Relaxed crystal structures

Nd2Pd2O7 (Fd-3m), relaxed in r2SCAN:
{"group": "Fd-3m", "origin": 2, "cell": {"a": 10.389}, "sites": [["Nd", "16c", 0, 0, 0], ["Pd", "16d", 0.5, 0.5, 0.5], ["O", "8a", 0.125, 0.125, 0.125], ["O", "48f", 0.4173, 0.125, 0.125]]}

Cu2Ga2SF6 (Fd-3m), relaxed in r2SCAN:
{"group": "Fd-3m", "origin": 2, "cell": {"a": 10.313}, "sites": [["Cu", "16c", 0, 0, 0], ["Ga", "16d", 0.5, 0.5, 0.5], ["S", "8a", 0.125, 0.125, 0.125], ["F", "48f", 0.4436, 0.125, 0.125]]}

Ag2In2SF6 (Fd-3m), relaxed in r2SCAN:
{"group": "Fd-3m", "origin": 2, "cell": {"a": 11.248}, "sites": [["Ag", "16c", 0, 0, 0], ["In", "16d", 0.5, 0.5, 0.5], ["S", "8a", 0.125, 0.125, 0.125], ["F", "48f", 0.4443, 0.125, 0.125]]}

Ag2Sc2SF6 (Fd-3m), relaxed in r2SCAN:
{"group": "Fd-3m", "origin": 2, "cell": {"a": 11.073}, "sites": [["Ag", "16c", 0, 0, 0], ["Sc", "16d", 0.5, 0.5, 0.5], ["S", "8a", 0.125, 0.125, 0.125], ["F", "48f", 0.4497, 0.125, 0.125]]}

Au2In2SeF6 (Fd-3m), relaxed in r2SCAN:
{"group": "Fd-3m", "origin": 2, "cell": {"a": 11.345}, "sites": [["Au", "16c", 0, 0, 0], ["In", "16d", 0.5, 0.5, 0.5], ["Se", "8a", 0.125, 0.125, 0.125], ["F", "48f", 0.4483, 0.125, 0.125]]}
